Relaxed surfaces of CaSO4 (I41/amd)

Miller indices refer to the conventional cell with roughly a = 6.9 Å, c = 6.2 Å. A slab's termination, or an adsorbate's site, needn't be the most stable one. Unless it was free, the lattice is the bulk crystal's, which may come from another functional.

A (100) slab (6 Ca, 24 O and 6 S atoms), relaxed in r2SCAN:
36
Lattice="6.0598 0 0 0 6.999 0 0 0 24.3815" pbc="T T F"
O 0.093 1.75 7.501
O 5.966 5.249 7.501
O 4.316 0.577 8.619
S 5.238 1.75 8.633
O 4.316 2.922 8.619
O 1.744 4.077 8.619
S 0.822 5.249 8.633
O 1.744 6.422 8.619
Ca 2.16 1.75 8.751
Ca 3.9 5.249 8.751
O 0.013 1.75 9.872
O 6.047 5.249 9.872
O 2.859 1.75 11.011
O 3.201 5.249 11.011
O 4.644 0.567 12.191
Ca 0.711 1.75 12.191
S 3.754 1.75 12.191
O 4.644 2.933 12.191
O 1.416 4.066 12.191
S 2.306 5.249 12.191
Ca 5.349 5.249 12.191
O 1.416 6.432 12.191
O 2.859 1.75 13.37
O 3.201 5.249 13.37
O 0.013 1.75 14.509
O 6.047 5.249 14.509
Ca 2.16 1.75 15.63
Ca 3.9 5.249 15.63
S 5.238 1.75 15.749
S 0.822 5.249 15.749
O 4.316 0.577 15.762
O 4.316 2.922 15.762
O 1.744 4.077 15.762
O 1.744 6.422 15.762
O 0.093 1.75 16.881
O 5.966 5.249 16.881

A (310) slab (10 Ca, 40 O and 10 S atoms), relaxed in r2SCAN:
60
Lattice="6.0598 0 0 -3.0299 11.0665 0 0 0 27.2211" pbc="T T F"
O 2.746 10.235 7.513
O 1.638 0.53 8.211
O 3.044 6.807 8.608
S -2.349 10.543 8.575
Ca 0.683 10.467 8.737
O -1.494 9.359 8.935
O 1.201 8.269 9.301
O 2.944 3.459 9.708
S 2.135 7.166 9.685
Ca -0.952 7.214 9.799
O 2.863 10.937 9.756
O 1.218 6.047 10.045
O -1.294 4.954 10.378
O 3.149 0.163 10.849
S 3.857 3.843 10.778
Ca 0.872 3.884 10.879
O 2.968 7.56 10.859
O 4.787 2.735 11.142
O 1.389 1.678 11.603
Ca 5.305 0.558 11.94
O 3.022 4.247 11.947
O -0.2 7.933 11.947
S 2.268 0.551 11.974
O -1.659 10.503 12.353
O 1.589 9.422 12.695
O 0.192 4.609 13.031
O 3.174 0.925 13.079
S 0.7 8.3 13.066
Ca 3.715 8.307 13.072
O 1.592 7.178 13.438
O -1.592 6.102 13.783
O -0.144 1.288 14.142
Ca 2.344 4.973 14.149
S -0.7 4.98 14.155
O -0.192 8.671 14.19
O 4.471 3.857 14.526
O 1.659 2.777 14.868
S 0.762 1.662 15.248
Ca 3.785 1.655 15.281
O 0.2 5.346 15.274
O 3.037 9.033 15.274
O 1.641 0.535 15.618
O 1.272 10.545 16.079
Ca -0.872 9.396 16.342
O -0.119 2.05 16.372
O 3.092 5.72 16.362
S 2.203 9.437 16.443
O 1.294 8.326 16.843
O -1.218 7.233 17.177
Ca 0.952 6.066 17.422
O 3.197 2.342 17.465
S 3.925 6.114 17.536
O 3.116 9.82 17.513
O -1.201 5.011 17.92
O 1.494 3.921 18.286
Ca -0.683 2.813 18.484
S 2.349 2.737 18.646
O 3.016 6.472 18.614
O 1.392 1.683 19.01
O 3.314 3.044 19.708
